Relaxed structures from a DFT study of SiF2 adsorbed on bare TiN(100)

They can include metastable forms and reference structures, such as a clean host or a free molecule. Learned potentials proposed many of the starting structures, and made any amorphous part.

A slab (F2N52SiTi52), relaxed in rev-vdW-DF2 with the first 52 atoms held:
107
Lattice="10.7851 0 0 0 10.7851 0 0 0 23.0322" pbc="T T F"
N 0 0 5.007
Ti 2.074 0.415 5.007
N 4.148 0.829 5.007
Ti 6.222 1.245 5.007
N 8.297 1.659 5.007
Ti 10.37 2.074 5.007
N 1.659 2.489 5.007
Ti 3.733 2.904 5.007
N 5.807 3.319 5.007
Ti 7.881 3.733 5.007
N 9.955 4.148 5.007
Ti 1.245 4.563 5.007
N 3.319 4.978 5.007
Ti 5.393 5.393 5.007
N 7.466 5.807 5.007
Ti 9.54 6.222 5.007
N 0.829 6.637 5.007
Ti 2.904 7.052 5.007
N 4.978 7.466 5.007
Ti 7.052 7.881 5.007
N 9.126 8.297 5.007
Ti 0.415 8.711 5.007
N 2.489 9.126 5.007
Ti 4.563 9.54 5.007
N 6.637 9.955 5.007
Ti 8.711 10.37 5.007
Ti 0 0 7.122
N 2.074 0.415 7.122
Ti 4.148 0.829 7.122
N 6.222 1.245 7.122
Ti 8.297 1.659 7.122
N 10.37 2.074 7.122
Ti 1.659 2.489 7.122
N 3.733 2.904 7.122
Ti 5.807 3.319 7.122
N 7.881 3.733 7.122
Ti 9.955 4.148 7.122
N 1.245 4.563 7.122
Ti 3.319 4.978 7.122
N 5.393 5.393 7.122
Ti 7.466 5.807 7.122
N 9.54 6.222 7.122
Ti 0.829 6.637 7.122
N 2.904 7.052 7.122
Ti 4.978 7.466 7.122
N 7.052 7.881 7.122
Ti 9.126 8.297 7.122
N 0.415 8.711 7.122
Ti 2.489 9.126 7.122
N 4.563 9.54 7.122
Ti 6.637 9.955 7.122
N 8.711 10.37 7.122
N 0.002 0.003 9.248
Ti 2.082 0.415 9.223
N 4.149 0.831 9.247
Ti 6.216 1.246 9.221
Ti 10.371 2.087 9.231
N 1.659 2.491 9.248
Ti 3.733 2.899 9.222
N 5.81 3.32 9.248
Ti 7.891 3.751 9.239
Ti 1.226 4.565 9.236
N 3.319 4.978 9.249
Ti 5.405 5.394 9.23
Ti 2.895 7.053 9.233
N 4.976 7.467 9.249
Ti 7.062 7.869 9.236
Ti 0.413 8.703 9.23
N 2.489 9.127 9.247
Ti 4.564 9.547 9.223
N 6.638 9.953 9.249
Ti 8.711 10.361 9.233
N 8.296 1.659 9.25
N 9.954 4.145 9.26
N 7.464 5.809 9.259
Ti 9.539 6.219 9.288
N 0.828 6.635 9.252
N 9.128 8.294 9.252
Ti 0.01 0.019 11.239
Ti 4.15 0.832 11.241
Ti 8.287 1.64 11.24
Ti 1.676 2.492 11.239
Ti 5.809 3.305 11.238
Ti 3.336 4.97 11.238
Ti 4.959 7.478 11.241
Ti 2.489 9.142 11.239
Ti 6.625 9.955 11.239
Ti 9.971 4.048 11.305
Ti 7.365 5.803 11.304
Ti 0.921 6.655 11.257
Ti 9.124 8.391 11.257
N 2.082 0.417 11.388
N 6.216 1.244 11.388
N 10.377 2.063 11.395
N 3.734 2.898 11.388
N 7.87 3.716 11.358
N 1.261 4.562 11.371
N 5.381 5.389 11.396
N 2.912 7.06 11.402
N 7.044 7.898 11.371
N 0.424 8.722 11.379
N 4.563 9.549 11.388
N 8.709 10.379 11.401
N 9.537 6.218 11.477
Si 9.53 6.205 13.306
F 9.895 4.507 13.459
F 7.821 5.894 13.459

A slab (F2N52SiTi52), relaxed in vdW-DF2 with the first 52 atoms held:
107
Lattice="11.0371 0 0 0 11.0371 0 0 0 23.5704" pbc="T T F"
N 0 0 5.124
Ti 2.122 0.424 5.124
N 4.245 0.849 5.124
Ti 6.367 1.274 5.124
N 8.491 1.698 5.124
Ti 10.613 2.122 5.124
N 1.698 2.547 5.124
Ti 3.821 2.972 5.124
N 5.943 3.396 5.124
Ti 8.065 3.821 5.124
N 10.188 4.245 5.124
Ti 1.274 4.67 5.124
N 3.396 5.094 5.124
Ti 5.519 5.519 5.124
N 7.641 5.943 5.124
Ti 9.763 6.367 5.124
N 0.849 6.792 5.124
Ti 2.972 7.217 5.124
N 5.094 7.641 5.124
Ti 7.217 8.065 5.124
N 9.339 8.491 5.124
Ti 0.424 8.915 5.124
N 2.547 9.339 5.124
Ti 4.67 9.763 5.124
N 6.792 10.188 5.124
Ti 8.915 10.613 5.124
Ti 0 0 7.288
N 2.122 0.424 7.288
Ti 4.245 0.849 7.288
N 6.367 1.274 7.288
Ti 8.491 1.698 7.288
N 10.613 2.122 7.288
Ti 1.698 2.547 7.288
N 3.821 2.972 7.288
Ti 5.943 3.396 7.288
N 8.065 3.821 7.288
Ti 10.188 4.245 7.288
N 1.274 4.67 7.288
Ti 3.396 5.094 7.288
N 5.519 5.519 7.288
Ti 7.641 5.943 7.288
N 9.763 6.367 7.288
Ti 0.849 6.792 7.288
N 2.972 7.217 7.288
Ti 5.094 7.641 7.288
N 7.217 8.065 7.288
Ti 9.339 8.491 7.288
N 0.424 8.915 7.288
Ti 2.547 9.339 7.288
N 4.67 9.763 7.288
Ti 6.792 10.188 7.288
N 8.915 10.613 7.288
Ti 2.131 0.426 9.437
Ti 6.359 1.275 9.434
Ti 10.613 2.14 9.448
Ti 3.82 2.966 9.435
Ti 5.538 5.52 9.447
Ti 2.962 7.217 9.448
Ti 0.421 8.904 9.449
Ti 4.67 9.772 9.437
Ti 8.915 10.601 9.448
N 0.002 0.005 9.473
N 4.246 0.85 9.471
N 8.489 1.696 9.476
N 1.698 2.55 9.473
N 5.947 3.397 9.474
Ti 8.081 3.846 9.464
N 10.186 4.243 9.492
Ti 1.247 4.672 9.459
N 3.398 5.094 9.475
N 7.64 5.945 9.492
Ti 9.76 6.362 9.52
N 0.846 6.789 9.479
N 5.091 7.642 9.475
Ti 7.23 8.046 9.458
N 9.342 8.487 9.478
N 2.546 9.341 9.472
N 6.793 10.184 9.473
Ti 0.015 0.032 11.505
Ti 4.247 0.85 11.51
Ti 8.471 1.666 11.506
Ti 1.727 2.554 11.507
Ti 5.949 3.371 11.505
Ti 3.425 5.081 11.505
Ti 0.96 6.807 11.522
Ti 5.062 7.661 11.509
Ti 9.344 8.604 11.522
Ti 2.542 9.364 11.507
Ti 6.772 10.182 11.506
N 2.131 0.427 11.643
N 6.36 1.271 11.643
N 3.823 2.965 11.643
N 8.051 3.796 11.606
Ti 10.201 4.116 11.593
N 1.295 4.668 11.624
Ti 7.51 5.944 11.593
N 7.205 8.084 11.625
N 0.435 8.929 11.636
N 4.668 9.772 11.643
N 10.62 2.112 11.653
N 5.507 5.514 11.653
N 2.977 7.225 11.658
N 8.911 10.619 11.657
N 9.774 6.384 11.809
F 10.101 4.574 13.749
F 7.976 5.999 13.75
Si 9.731 6.318 13.658
